Relaxed structures from a DFT study of one CH4 molecule in borophosphosilicate glass with three B and two P to 14 Si (modelled as Si28B6P4O75)

They can include metastable forms, forms that only their symmetry keeps from distorting, and reference structures, such as a clean host or a free molecule. Many lattices were held, and may come from another functional. Learned potentials proposed many of the starting structures, and made any amorphous part.

A cell of the film with one added CH4 (6 B, 1 C, 4 H, 75 O, 4 P and 28 Si atoms), relaxed in r2SCAN+rVV10:
118
Lattice="11.6022 -0.2262 0.2442 -0.2275 11.764 -0.137 0.246 -0.1383 11.7051" pbc="T T T"
O 1.196 9.798 -0.083
Si 5.847 8.45 0.141
O 4.85 9.667 0.464
O 5.241 7.016 0.604
O 9.739 3.618 0.717
O 8.128 10.785 0.736
O 2.567 3.422 0.814
Si 9.224 0.38 0.925
Si 10.222 5.141 0.971
O 7.223 8.629 0.981
O 2.29 7.825 1.134
O 0.146 5.444 1.249
P 1.723 9.173 1.23
H 1.358 0.801 1.28
O 4.726 0.452 1.353
B 7.885 9.697 1.519
Si 4.266 10.653 1.579
O 4.444 4.788 1.847
O 2.681 10.283 1.769
Si 5.401 6.093 1.93
P 3.031 4.124 1.995
O 6.93 5.54 1.985
O 9.297 5.872 2.061
O 0.461 9.255 2.148
C 1.06 0.942 2.319
B 0.929 5.9 2.273
H 0.565 1.91 2.409
O 9.421 0.851 2.484
B 8.037 6.187 2.462
H 0.382 0.147 2.633
O 2.141 5.295 2.553
O 8.303 9.682 2.814
H 1.949 0.93 2.948
O 5.053 10.37 2.953
O 0.49 6.823 3.187
O 3.189 3.208 3.256
O 5.043 6.935 3.256
O 7.882 7.165 3.389
Si 0.114 8.361 3.486
Si 8.596 8.525 3.91
P 9.065 0.829 4.009
O 7.502 0.995 4.033
O 10.168 8.286 4.039
O 5.238 2.163 4.496
O 9.533 2.238 4.539
Si 4.667 10.277 4.519
O 9.38 11.486 4.649
Si 3.757 2.762 4.71
O 0.947 8.98 4.69
O 3.085 10.5 4.651
Si 5.009 7.23 4.841
Si 6.306 1.145 5.144
O 5.046 8.826 5.093
O 0.293 1.952 5.275
O 5.466 11.443 5.295
O 2.858 1.594 5.357
O 1.395 5.092 5.439
O 3.628 6.627 5.411
O 7.924 8.752 5.366
Si 1.829 10.004 5.543
O 3.771 4.041 5.701
O 10.746 4.174 5.661
B 0.086 5.326 5.711
O 6.296 6.647 5.658
Si 10.558 2.572 5.774
Si 2.878 5.354 6.044
O 1.069 11.364 5.985
Si 1.468 1.206 6.092
Si 7.487 7.53 6.342
O 6.812 1.763 6.547
O 11.33 6.297 6.544
O 8.834 6.591 6.586
O 2.389 9.116 6.768
O 9.994 2.278 7.252
P 10.168 7.043 7.296
O 10.409 8.475 7.37
O 1.42 1.821 7.584
O 2.717 5.579 7.619
O 6.984 8.023 7.784
Si 6.767 1.442 8.134
Si 3.061 9.243 8.213
O 4.477 8.499 8.315
O 5.728 0.249 8.447
O 3.197 10.826 8.498
O 8.213 0.952 8.614
Si 9.66 1.645 8.693
O 10.073 6.331 8.701
Si 5.813 7.776 8.86
O 3.6 1.675 8.986
Si 2.056 2.149 9.036
O 6.356 2.742 9.007
Si 2.225 5.289 9.131
O 5.562 6.196 9.124
Si 4.317 0.249 9.219
O 10.652 0.485 9.163
O 1.992 3.714 9.315
O 2.053 8.612 9.302
O 0.823 5.991 9.428
O 0.317 10.621 9.578
O 9.694 2.8 9.845
B 4.711 5.504 9.949
Si 11.025 6.437 10.031
O 3.393 5.866 10.075
O 1.245 1.353 10.19
Si 0.853 9.245 10.161
O 6.328 8.38 10.262
Si 11.613 0.082 10.386
O 11.26 7.955 10.522
Si 6.165 3.19 10.561
O 5.131 4.402 10.61
O 4.482 0.024 10.809
O 7.597 3.661 11.162
O 10.273 5.703 11.233
Si 8.986 2.857 11.312
O 5.616 2.005 11.512
O 10.872 0.045 11.839
B 5.015 0.825 11.783
O 8.63 1.362 11.835

A cell of the film with one added CH4 (6 B, 1 C, 4 H, 75 O, 4 P and 28 Si atoms), relaxed in r2SCAN+rVV10:
118
Lattice="11.6022 -0.2262 0.2442 -0.2275 11.764 -0.137 0.246 -0.1383 11.7051" pbc="T T T"
O 1.472 8.84 0.016
Si 5.784 8.579 0.102
O 8.368 1.544 0.338
O 4.778 9.813 0.34
O 10.744 0.456 0.353
O 5.14 7.16 0.561
O 9.806 3.654 0.683
O 8.303 10.804 0.721
O 2.532 3.35 0.822
Si 10.239 5.188 0.918
O 7.139 8.767 0.959
Si 9.295 0.446 1.068
O 0.161 5.502 1.215
O 4.735 0.609 1.309
Si 4.181 10.811 1.449
P 1.896 9.136 1.474
B 7.896 9.763 1.498
O 2.542 10.569 1.468
O 4.389 4.846 1.662
O 6.911 5.641 1.729
Si 5.36 6.144 1.81
P 3.041 4.103 1.954
O 9.277 5.912 1.98
O 2.765 8.11 2.05
O 0.522 9.287 2.213
B 0.912 5.863 2.298
B 7.995 6.238 2.314
O 2.112 5.226 2.565
O 9.474 0.805 2.65
O 8.267 9.723 2.805
O 4.918 10.454 2.833
O 3.343 3.216 3.21
O 0.482 6.799 3.195
O 5.086 6.801 3.24
O 7.81 7.191 3.266
Si 0.081 8.335 3.499
H 7.576 3.473 3.632
Si 8.546 8.515 3.843
O 10.114 8.232 3.933
O 7.481 0.815 4.091
P 9.05 0.699 4.151
H 6.59 4.792 4.306
C 7.493 4.202 4.437
H 8.369 4.853 4.444
Si 4.51 10.265 4.379
O 2.915 10.447 4.449
O 5.284 2.156 4.608
O 9.464 2.095 4.749
Si 3.791 2.752 4.702
Si 4.919 7.218 4.774
O 0.8 8.926 4.79
O 9.369 11.343 4.766
O 4.925 8.82 4.923
Si 6.278 1.025 5.185
O 0.312 1.915 5.211
O 2.865 1.565 5.28
O 3.518 6.604 5.286
O 7.879 8.734 5.296
O 5.277 11.388 5.255
H 7.443 3.7 5.403
O 1.3 5.019 5.477
Si 1.766 9.985 5.492
O 3.708 4.029 5.693
O 6.168 6.725 5.707
Si 10.557 2.408 5.92
Si 1.49 1.19 6.044
O 10.67 4.025 5.955
B 11.598 5.008 6.042
Si 2.808 5.349 5.992
O 1.06 11.355 5.979
Si 7.416 7.572 6.32
O 11.217 6.27 6.457
O 6.903 1.506 6.592
O 8.725 6.581 6.584
O 2.472 9.18 6.692
P 10.086 7.031 7.244
O 10.326 8.462 7.296
O 10.123 1.912 7.383
O 1.423 1.825 7.528
O 2.718 5.668 7.561
O 6.98 8.167 7.744
Si 6.859 1.277 8.19
Si 3.051 9.361 8.169
O 4.492 8.683 8.322
O 3.1 10.947 8.474
O 5.721 0.196 8.555
O 8.263 0.703 8.724
O 10.054 6.323 8.655
Si 9.749 1.319 8.831
Si 5.815 7.915 8.822
O 3.625 1.786 8.878
O 6.521 2.671 8.944
Si 2.063 2.215 8.96
O 5.541 6.33 9.016
Si 2.231 5.352 9.066
Si 4.26 0.337 9.21
O 1.946 3.782 9.203
O 2.024 8.687 9.199
O 10.733 0.164 9.386
O 0.852 6.089 9.397
B 4.757 5.564 9.831
O 9.787 2.53 9.925
O 3.425 5.855 10.025
Si 11.022 6.496 9.964
O 1.297 1.448 10.155
O 6.345 8.463 10.236
Si 0.976 9.116 10.329
O 0.649 10.667 10.331
O 5.267 4.461 10.424
O 11.224 8.038 10.397
Si 6.272 3.226 10.453
Si 11.761 0.107 10.643
O 4.321 0.196 10.816
O 7.704 3.663 11.072
O 10.31 5.75 11.182
Si 9.042 2.807 11.345
O 5.646 2.099 11.421
B 4.969 0.976 11.74

A cell of the film with one added CH4 (6 B, 1 C, 4 H, 75 O, 4 P and 28 Si atoms), relaxed in r2SCAN+rVV10:
118
Lattice="11.6022 -0.2262 0.2442 -0.2275 11.764 -0.137 0.246 -0.1383 11.7051" pbc="T T T"
O 1.143 9.876 -0.04
Si 5.738 8.449 0.164
O 4.714 9.633 0.518
O 5.204 6.991 0.636
O 9.735 3.666 0.736
O 2.529 3.426 0.806
O 8.127 10.828 0.806
Si 9.271 0.39 0.955
Si 10.227 5.189 0.959
O 7.133 8.696 0.957
O 0.147 5.491 1.248
O 2.26 7.916 1.177
O 4.695 0.451 1.315
P 1.662 9.249 1.275
B 7.828 9.722 1.54
Si 4.191 10.678 1.608
O 2.59 10.382 1.834
O 4.436 4.74 1.869
Si 5.388 6.053 1.946
P 3.004 4.107 1.995
O 6.927 5.518 1.975
O 9.286 5.941 2.023
O 0.385 9.295 2.171
B 0.931 5.924 2.279
O 9.502 0.858 2.514
B 8.02 6.192 2.451
O 2.139 5.302 2.552
O 8.236 9.656 2.838
O 4.986 10.412 2.977
O 3.129 3.167 3.244
O 0.499 6.843 3.199
O 5.038 6.883 3.278
O 7.842 7.145 3.4
Si 0.076 8.371 3.499
Si 8.556 8.504 3.927
P 9.077 0.808 4.024
O 7.511 0.973 4.002
O 10.127 8.254 4.047
O 5.229 2.124 4.447
O 9.517 2.212 4.584
Si 4.659 10.27 4.553
Si 3.751 2.729 4.682
O 0.913 9.001 4.691
O 9.367 11.455 4.665
O 3.085 10.466 4.76
Si 5.016 7.208 4.854
Si 6.314 1.132 5.115
O 5.069 8.808 5.075
O 0.307 1.931 5.258
O 5.487 11.432 5.307
O 2.864 1.566 5.354
O 1.426 5.063 5.436
O 3.633 6.622 5.435
O 7.905 8.725 5.394
O 10.776 4.17 5.574
Si 1.787 9.983 5.596
O 3.802 4.021 5.657
B 0.115 5.305 5.676
O 6.294 6.618 5.682
Si 10.587 2.577 5.765
Si 2.908 5.322 6.039
O 1.051 11.36 6.026
Si 1.475 1.198 6.102
Si 7.486 7.495 6.368
O 6.824 1.785 6.504
O 11.352 6.258 6.534
O 8.849 6.572 6.587
O 2.264 9.057 6.828
O 10.084 2.355 7.277
P 10.199 7.038 7.257
O 10.464 8.466 7.256
O 1.44 1.838 7.585
O 2.763 5.512 7.619
O 6.984 7.964 7.82
Si 6.813 1.482 8.097
O 4.449 8.383 8.2
Si 3.075 9.207 8.2
O 5.807 0.269 8.435
O 3.309 10.793 8.386
O 8.271 1.021 8.565
H 9.217 9.936 8.588
Si 9.715 1.709 8.704
O 10.106 6.383 8.687
Si 5.767 7.713 8.849
O 3.635 1.642 8.948
Si 2.097 2.134 9.037
O 6.386 2.776 8.972
Si 2.252 5.265 9.13
O 5.579 6.126 9.123
Si 4.376 0.224 9.166
O 10.703 0.554 9.192
O 2.031 3.694 9.345
O 0.852 5.987 9.387
O 2.154 8.663 9.405
C 8.758 9.764 9.559
O 0.366 10.644 9.551
H 8.558 8.701 9.679
H 7.828 10.325 9.652
O 9.716 2.852 9.865
B 4.717 5.462 9.96
Si 11.07 6.457 10.01
O 3.407 5.858 10.082
O 1.308 1.342 10.206
Si 0.895 9.283 10.183
O 6.131 8.362 10.274
Si 11.656 0.096 10.402
H 9.439 10.061 10.352
Si 6.18 3.17 10.54
O 11.328 7.966 10.508
O 5.116 4.357 10.627
O 4.509 -0.033 10.757
O 7.596 3.647 11.168
O 10.306 5.727 11.207
Si 9.003 2.878 11.33
O 5.641 1.949 11.448
B 5.022 0.781 11.732
O 10.921 0.038 11.864
O 8.691 1.376 11.855

A cell of the film with one added CH4 (6 B, 1 C, 4 H, 75 O, 4 P and 28 Si atoms), relaxed in r2SCAN+rVV10:
118
Lattice="11.6022 -0.2262 0.2442 -0.2275 11.764 -0.137 0.246 -0.1383 11.7051" pbc="T T T"
O 1.432 8.885 0.01
Si 5.885 8.528 0.087
O 4.886 9.767 0.342
O 10.672 0.451 0.362
O 8.321 1.585 0.372
O 5.254 7.098 0.53
O 9.798 3.694 0.647
O 2.729 3.339 0.749
O 8.224 10.815 0.727
Si 10.271 5.212 0.894
O 7.236 8.691 0.962
Si 9.222 0.455 1.081
O 0.224 5.524 1.106
O 4.841 0.566 1.312
H 0.583 2.864 1.45
P 1.943 9.138 1.448
O 2.631 10.55 1.438
Si 4.275 10.766 1.443
B 7.934 9.732 1.5
O 4.522 4.815 1.69
O 7.01 5.597 1.806
Si 5.466 6.127 1.815
P 3.147 4.11 1.907
O 9.375 5.903 2.034
O 2.81 8.075 1.955
B 0.984 5.874 2.19
O 0.612 9.314 2.261
O 2.204 5.264 2.424
B 8.091 6.212 2.373
C 0.246 2.671 2.464
O 9.377 0.77 2.671
H 0.341 1.608 2.686
H 10.809 2.747 2.822
O 8.351 9.687 2.792
O 4.979 10.402 2.844
O 0.533 6.781 3.11
H 0.854 3.221 3.181
O 3.358 3.257 3.207
O 5.138 6.856 3.196
O 7.898 7.154 3.328
Si 0.154 8.303 3.496
Si 8.62 8.504 3.863
O 10.192 8.238 3.957
O 7.396 0.819 4.093
P 8.959 0.703 4.172
Si 4.533 10.229 4.383
O 2.932 10.385 4.405
O 5.238 2.174 4.653
Si 3.738 2.756 4.707
Si 4.954 7.194 4.746
O 9.358 2.11 4.77
O 0.886 8.809 4.819
O 9.277 11.361 4.808
O 4.958 8.794 4.956
Si 6.221 1.028 5.212
O 2.774 1.569 5.221
O 3.549 6.561 5.229
O 0.201 1.815 5.284
O 7.912 8.729 5.296
O 5.228 11.386 5.276
O 1.284 5.022 5.405
Si 1.813 9.929 5.483
O 6.211 6.664 5.645
O 3.647 4.003 5.735
Si 10.479 2.391 5.934
O 10.664 3.999 5.926
O 1.071 11.289 5.941
Si 1.444 1.132 6.042
B 11.585 4.986 6.007
Si 2.778 5.358 5.963
Si 7.421 7.546 6.288
O 11.214 6.237 6.46
O 6.875 1.507 6.602
O 8.73 6.565 6.57
O 2.564 9.188 6.698
P 10.088 7.021 7.227
O 10.341 8.451 7.256
O 10.031 1.951 7.408
O 1.425 1.726 7.542
O 2.639 5.74 7.516
O 6.935 8.141 7.695
Si 6.819 1.292 8.201
Si 3.059 9.395 8.201
O 4.503 8.75 8.437
O 3.054 10.984 8.501
O 5.663 0.231 8.562
O 10.034 6.344 8.651
O 8.207 0.692 8.752
Si 9.687 1.324 8.847
Si 5.821 7.911 8.828
O 6.504 2.697 8.941
O 3.578 1.82 8.967
Si 2.008 2.222 8.964
Si 2.174 5.373 9.02
O 5.491 6.336 9.001
O 1.858 3.802 9.09
O 1.988 8.719 9.186
Si 4.218 0.363 9.252
O 10.683 0.172 9.388
O 0.819 6.123 9.414
B 4.716 5.555 9.812
O 9.735 2.53 9.939
O 3.378 5.824 9.988
Si 10.991 6.541 9.963
O 1.207 1.516 10.18
O 6.449 8.412 10.222
Si 0.947 9.16 10.319
O 0.631 10.716 10.328
O 5.235 4.466 10.418
O 11.192 8.089 10.379
Si 6.247 3.238 10.454
Si 11.703 0.136 10.653
O 4.316 0.18 10.852
O 7.67 3.698 11.08
O 10.269 5.817 11.189
O 5.656 2.085 11.411
Si 9.003 2.835 11.356
B 5.004 0.955 11.754

A cell of the film with one added CH4 (6 B, 1 C, 4 H, 75 O, 4 P and 28 Si atoms), relaxed in r2SCAN+rVV10:
118
Lattice="11.6022 -0.2262 0.2442 -0.2275 11.764 -0.137 0.246 -0.1383 11.7051" pbc="T T T"
Si 5.829 8.407 0.05
O 10.573 0.344 0.261
O 8.227 1.469 0.265
O 4.842 9.657 0.287
O 5.185 6.992 0.52
O 9.752 3.533 0.597
O 8.136 10.733 0.717
O 2.5 3.262 0.804
Si 10.168 5.059 0.908
O 7.19 8.586 0.907
Si 9.144 0.373 1.007
O 0.1 5.377 1.176
O 4.745 0.443 1.279
H 1.354 0.821 1.295
P 1.877 8.959 1.359
O 2.591 10.353 1.403
Si 4.218 10.633 1.397
B 7.843 9.642 1.474
O 4.331 4.754 1.684
O 6.854 5.454 1.848
Si 5.325 6.029 1.82
P 2.98 4.012 1.95
O 2.691 7.858 1.871
O 9.226 5.694 2.042
O 0.524 9.148 2.132
C 1.029 0.882 2.333
B 0.844 5.756 2.259
B 7.958 6.065 2.376
H 0.522 1.835 2.486
O 2.036 5.123 2.547
H 0.35 0.061 2.573
O 9.358 0.776 2.573
O 8.212 9.608 2.78
O 4.941 10.268 2.788
H 1.906 0.824 2.976
O 3.263 3.141 3.22
O 0.399 6.69 3.151
O 5.014 6.789 3.191
O 7.807 7.058 3.289
Si 0.059 8.24 3.441
Si 8.52 8.412 3.823
O 10.099 8.194 3.896
O 7.392 0.843 4.026
P 8.956 0.71 4.079
Si 4.507 10.171 4.338
O 2.908 10.36 4.362
O 5.221 2.161 4.624
O 9.391 2.114 4.658
Si 3.711 2.713 4.721
Si 4.877 7.14 4.744
O 0.808 8.821 4.722
O 9.269 11.362 4.711
O 4.911 8.743 4.948
Si 6.21 1.002 5.147
O 0.23 1.856 5.207
O 5.234 11.347 5.173
O 2.804 1.513 5.301
O 3.472 6.544 5.27
O 7.85 8.632 5.275
O 1.223 4.981 5.425
Si 1.758 9.908 5.409
O 6.144 6.581 5.612
O 3.609 3.983 5.716
Si 10.465 2.359 5.874
O 10.602 3.971 5.948
O 1.01 11.264 5.874
Si 1.408 1.104 6.015
B 11.527 4.955 6.024
Si 2.716 5.315 5.979
Si 7.352 7.456 6.269
O 11.155 6.207 6.476
O 6.843 1.453 6.558
O 8.658 6.478 6.579
O 2.494 9.141 6.618
O 9.983 1.833 7.31
P 10.004 6.944 7.256
O 10.226 8.378 7.318
O 1.325 1.67 7.523
O 2.564 5.661 7.54
O 6.837 8.055 7.663
Si 6.76 1.19 8.148
Si 2.963 9.285 8.137
O 4.39 8.608 8.401
O 5.598 0.119 8.463
O 2.987 10.863 8.488
O 8.155 0.592 8.682
O 9.961 6.223 8.662
Si 9.636 1.226 8.758
Si 5.724 7.79 8.788
O 3.515 1.7 8.911
Si 1.949 2.122 8.943
O 6.422 2.565 8.934
Si 2.108 5.277 9.042
O 5.412 6.209 8.952
O 1.828 3.7 9.107
O 1.843 8.601 9.062
Si 4.17 0.25 9.192
O 10.641 0.08 9.293
O 0.739 5.994 9.454
B 4.646 5.449 9.793
O 9.672 2.437 9.853
O 3.317 5.739 10.001
Si 10.906 6.414 9.986
O 1.157 1.39 10.146
O 6.366 8.273 10.181
Si 0.861 9.041 10.248
O 0.545 10.595 10.271
Si 6.18 3.132 10.439
O 5.164 4.358 10.398
O 11.1 7.967 10.386
Si 11.633 0.023 10.577
O 4.308 0.078 10.79
O 7.616 3.604 11.03
O 10.183 5.703 11.22
Si 8.945 2.722 11.278
O 5.58 2.007 11.429
O 1.67 8.626 11.6
B 4.95 0.85 11.725

A cell of the film with one added CH4 (6 B, 1 C, 4 H, 75 O, 4 P and 28 Si atoms), relaxed in r2SCAN+rVV10:
118
Lattice="11.6022 -0.2262 0.2442 -0.2275 11.764 -0.137 0.246 -0.1383 11.7051" pbc="T T T"
O 1.363 8.968 0.112
Si 5.718 8.622 0.204
O 10.644 0.292 0.315
O 8.418 1.645 0.353
O 4.651 9.815 0.363
O 5.137 7.163 0.63
H 10.378 9.657 0.557
O 9.905 3.73 0.657
O 2.489 3.582 0.794
H 10.752 7.942 0.791
C 9.961 8.679 0.781
Si 10.316 5.269 0.903
O 8.048 10.969 0.953
Si 9.246 0.495 1.113
O 6.963 8.89 1.19
O 4.794 0.646 1.312
O 0.197 5.618 1.29
P 1.873 9.255 1.545
O 2.522 10.689 1.524
Si 4.167 10.868 1.477
B 7.695 9.905 1.73
O 4.396 4.893 1.838
H 9.555 8.7 1.779
O 6.914 5.682 1.871
O 9.277 5.965 1.909
Si 5.367 6.196 1.92
P 2.998 4.202 2.003
O 2.752 8.21 2.07
B 0.919 5.984 2.389
B 8.037 6.291 2.37
O 0.558 9.439 2.364
O 9.585 0.91 2.659
O 2.106 5.325 2.682
O 4.91 10.501 2.854
O 8.08 9.839 3.036
O 3.209 3.179 3.177
O 0.463 6.925 3.271
O 5.104 6.926 3.316
O 7.924 7.223 3.356
Si 0.092 8.464 3.617
O 7.558 1.002 4.049
O 10.127 8.433 4.042
Si 8.535 8.598 3.975
P 9.119 0.865 4.153
Si 4.593 10.35 4.428
O 5.311 2.238 4.474
Si 3.814 2.813 4.646
O 3 10.504 4.579
O 9.541 2.275 4.722
Si 4.974 7.316 4.861
O 0.847 9.007 4.908
O 9.636 -0.232 4.96
O 5.037 8.921 5.002
Si 6.335 1.175 5.126
O 0.385 1.983 5.245
O 5.393 11.511 5.222
O 2.943 1.668 5.379
O 3.565 6.749 5.41
O 7.892 8.757 5.439
O 3.845 4.156 5.533
O 1.41 5.108 5.588
Si 1.837 10.046 5.606
B 0.097 5.328 5.839
O 6.204 6.744 5.773
Si 10.634 2.51 5.921
O 10.777 4.12 5.978
Si 2.942 5.404 6.031
Si 1.551 1.27 6.112
O 1.142 11.434 6.066
O 11.29 6.371 6.443
Si 7.468 7.544 6.412
O 6.916 1.744 6.525
O 8.778 6.534 6.553
O 2.499 9.209 6.816
P 10.109 7.046 7.23
O 10.261 8.488 7.305
O 10.171 2.008 7.37
O 1.447 1.898 7.598
O 2.997 5.493 7.629
O 7.123 8.065 7.889
Si 6.873 1.472 8.12
Si 3.209 9.425 8.233
O 4.678 8.787 8.302
O 5.734 0.378 8.419
O 3.2 11.021 8.47
O 10.093 6.304 8.623
O 8.258 0.858 8.661
Si 9.768 1.399 8.801
O 6.528 2.823 8.949
Si 5.908 7.947 8.93
O 3.604 1.848 9.014
Si 2.036 2.247 9.065
Si 2.331 5.325 9.088
Si 4.337 0.426 9.203
O 0.954 6.125 9.155
O 5.549 6.391 9.161
O 10.697 0.192 9.344
O 1.922 3.804 9.35
O 2.334 8.749 9.393
O 9.848 2.582 9.921
Si 11.155 6.506 9.851
B 4.775 5.614 9.969
O 3.432 5.87 10.128
O 11.419 8.062 10.139
O 1.211 1.48 10.22
O 0.692 10.7 10.204
Si 1.092 9.166 10.31
O 6.395 8.512 10.359
Si 6.338 3.31 10.493
Si 11.707 0.089 10.612
O 5.304 4.521 10.566
O 4.535 0.205 10.786
O 7.788 3.756 11.068
O 10.526 5.801 11.139
Si 9.119 2.886 11.342
O 5.769 2.142 11.453
B 5.111 1 11.739
H 9.45 8.274 11.754

A cell of the film with one added CH4 (6 B, 1 C, 4 H, 75 O, 4 P and 28 Si atoms), relaxed in r2SCAN+rVV10:
118
Lattice="11.586 -0.1033 0.2494 -0.1051 11.793 0.2544 0.2481 0.2535 11.7058" pbc="T T T"
H 1.69 2.958 0.121
O 8.384 1.18 0.427
Si 7.286 2.383 0.414
O -0.015 9.661 0.446
Si 1.851 6.965 0.722
H 3.264 3.438 0.819
O 2.159 8.586 0.774
O 0.27 6.727 0.892
O 1.897 11.057 0.923
O 5.896 1.778 1.015
O 9.565 7.996 1.065
Si 5.424 10.334 1.198
O 7.781 3.614 1.314
B 5.944 7.679 1.34
O 7.019 10.657 1.251
O 5.19 8.795 1.618
O 0.079 0.894 1.673
O 9.573 5.442 1.803
Si 10.391 6.802 1.793
O 2.713 6.259 1.897
Si 1.418 0.05 1.982
Si 8.953 4.056 2.334
O 4.763 11.35 2.277
Si 5.517 1.013 2.389
O 2.551 1.079 2.406
O 10.036 2.854 2.361
O 6.15 6.799 2.362
O 9.336 0.274 2.929
Si 10.511 1.404 2.875
O 6.823 0.879 3.3
O 4.524 1.898 3.309
O 10.661 7.326 3.338
B 3.177 1.724 3.408
O 1.019 10.763 3.398
Si 2.731 6.243 3.52
O 8.291 4.282 3.787
Si 5.706 7.06 3.917
Si 8.108 0.233 3.984
O 1.411 7.137 3.953
O 4.095 6.895 4.068
O 2.555 4.791 4.161
O 10.995 1.581 4.434
O 11.289 5.12 4.431
P 11.492 6.563 4.428
O 6.07 8.543 4.402
O 2.519 2.227 4.484
B 1.443 10.516 4.668
O 7.715 10.525 4.742
O 6.541 6.024 4.81
Si 7.56 4.814 5.114
O 2.699 10.882 5.064
O 8.524 1.175 5.24
Si 2.824 3.626 5.24
Si 6.503 9.702 5.419
O 0.551 9.908 5.503
O 5.262 10.723 5.648
Si 9.999 1.623 5.716
O 4.356 3.796 5.721
O 11.112 7.319 5.724
O 6.724 3.601 5.767
B 5.499 3.178 6.167
O 8.681 5.282 6.207
Si 0.291 8.568 6.344
Si 3.773 10.749 6.279
O 9.992 3.031 6.465
O 1.814 3.631 6.51
O 10.492 0.502 6.801
O 1.693 7.973 6.845
O 6.989 9.044 6.814
O 3.7 0.202 7.02
O 5.456 2.12 7.02
O 3.589 9.383 7.105
Si 9.444 4.313 7.266
B 2.766 8.42 7.572
O 0.883 1.384 7.739
O 10.857 8.749 7.779
Si 4.354 1.369 7.929
Si 1.704 2.792 7.889
O 10.762 5.011 7.962
P 11.019 0.745 8.261
O 3.165 2.363 8.399
O 8.39 3.927 8.413
Si 7.259 9.351 8.373
O 8.713 10.049 8.561
O 3.059 7.825 8.75
O 0.872 3.692 8.947
O 5.833 4.475 8.891
O 1.046 6.125 8.901
Si 10.247 9.698 8.904
O 6.069 10.31 8.9
O 3.575 5.273 8.965
O 11.131 11.071 9.004
O 10.199 1.573 9.131
O 5.095 0.816 9.242
O 7.28 7.995 9.238
P 11.565 4.879 9.312
B 4.903 5.39 9.294
Si 2.552 6.462 9.433
Si 7.336 4.285 9.556
O 5.257 6.485 10.05
Si 5.873 11.405 10.075
O 7.703 5.676 10.322
O 10.404 8.91 10.303
O 2.024 10.195 10.339
Si 6.771 6.992 10.386
O 10.771 4.93 10.526
O 7.37 11.838 10.526
O 7.224 3.097 10.619
H 3.271 3.703 10.757
O 2.552 6.601 11.028
O 5.131 10.814 11.394
H 3.373 2.162 11.619
C 3.022 3.193 11.685
O 6.737 7.737 11.81
Si 10.347 9.446 11.821
P 1.739 10.078 11.759
O 9.538 10.826 11.809
Si 8.213 11.72 11.906

A cell of the film with one added CH4 (6 B, 1 C, 4 H, 75 O, 4 P and 28 Si atoms), relaxed in r2SCAN+rVV10:
118
Lattice="11.586 -0.1033 0.2494 -0.1051 11.793 0.2544 0.2481 0.2535 11.7058" pbc="T T T"
O 8.406 1.117 0.448
Si 7.323 2.335 0.424
C 1.594 3.487 0.412
O -0.033 9.66 0.389
Si 1.878 7.006 0.728
O 2.134 8.633 0.848
O 1.858 11.104 0.815
O 0.303 6.701 0.86
O 5.917 1.736 1.001
O 9.583 7.932 1.001
Si 5.413 10.302 1.214
O 7.801 3.562 1.338
O 7.012 10.607 1.253
B 5.956 7.661 1.367
H 1.518 3.462 1.502
O 5.173 8.762 1.629
O 0.077 0.885 1.699
O 9.614 5.392 1.786
Si 10.418 6.761 1.753
Si 1.443 0.062 1.92
O 2.741 6.293 1.899
O 2.594 1.097 2.293
O 4.773 11.321 2.3
Si 5.532 0.988 2.385
O 10.037 2.831 2.429
Si 8.962 4.035 2.357
O 6.17 6.795 2.399
Si 10.524 1.378 2.921
O 9.352 0.246 2.972
O 6.836 0.859 3.302
B 3.184 1.735 3.328
O 4.537 1.886 3.289
O 10.68 7.311 3.289
O 1.107 10.747 3.322
Si 2.743 6.269 3.522
O 8.275 4.319 3.787
Si 5.71 7.077 3.946
Si 8.115 0.236 4.016
O 1.418 7.155 3.952
O 4.097 6.931 4.086
O 2.571 4.816 4.16
O 2.487 2.25 4.372
P 11.495 6.583 4.412
O 6.089 8.56 4.419
O 11.015 1.547 4.481
O 11.297 5.14 4.455
B 1.504 10.539 4.608
O 7.731 10.539 4.811
O 6.521 6.034 4.854
O 2.739 10.952 5.018
Si 7.552 4.826 5.129
O 8.521 1.219 5.245
Si 2.822 3.607 5.194
O 0.613 9.933 5.443
Si 6.508 9.707 5.457
Si 9.998 1.637 5.745
O 4.357 3.732 5.677
O 11.089 7.378 5.676
O 5.273 10.734 5.679
O 6.727 3.606 5.785
B 5.504 3.159 6.167
O 8.687 5.299 6.205
Si 0.266 8.626 6.301
Si 3.768 10.775 6.267
O 10.02 3.056 6.473
O 1.821 3.587 6.47
O 6.971 9.028 6.85
O 10.438 0.518 6.855
O 1.606 7.991 6.904
O 3.691 0.217 7.02
O 3.521 9.396 7.045
O 5.465 2.126 7.052
Si 9.47 4.348 7.262
B 2.752 8.399 7.532
O 0.866 1.382 7.748
O 10.78 8.866 7.672
Si 4.347 1.374 7.941
Si 1.699 2.787 7.871
O 10.79 5.07 7.934
P 10.998 0.767 8.302
O 3.154 2.367 8.406
O 8.43 3.958 8.42
Si 7.227 9.337 8.41
O 3.174 7.725 8.625
O 8.664 10.066 8.611
O 0.863 3.708 8.906
O 1.091 6.131 8.927
Si 10.213 9.723 8.885
O 6.023 10.28 8.933
O 5.866 4.44 8.952
O 3.593 5.196 9.089
O 11.094 11.094 9.051
O 10.205 1.612 9.181
O 5.063 0.802 9.259
P 11.583 4.908 9.289
O 7.268 7.977 9.267
B 4.927 5.333 9.381
Si 2.608 6.455 9.435
Si 7.386 4.275 9.585
O 5.281 6.437 10.125
Si 5.835 11.389 10.097
O 10.421 8.868 10.239
O 2.045 10.078 10.311
O 7.739 5.664 10.36
Si 6.792 6.97 10.427
O 10.767 4.956 10.49
O 7.331 11.831 10.543
O 7.308 3.066 10.627
O 2.614 6.749 11.008
O 5.1 10.796 11.42
H 1.739 2.731 11.719
H 1.032 4.354 11.72
P 1.728 10.066 11.73
H 2.816 4.142 11.829
O 6.769 7.724 11.847
Si 10.344 9.394 11.762
O 9.499 10.751 11.753
Si 8.199 11.671 11.903
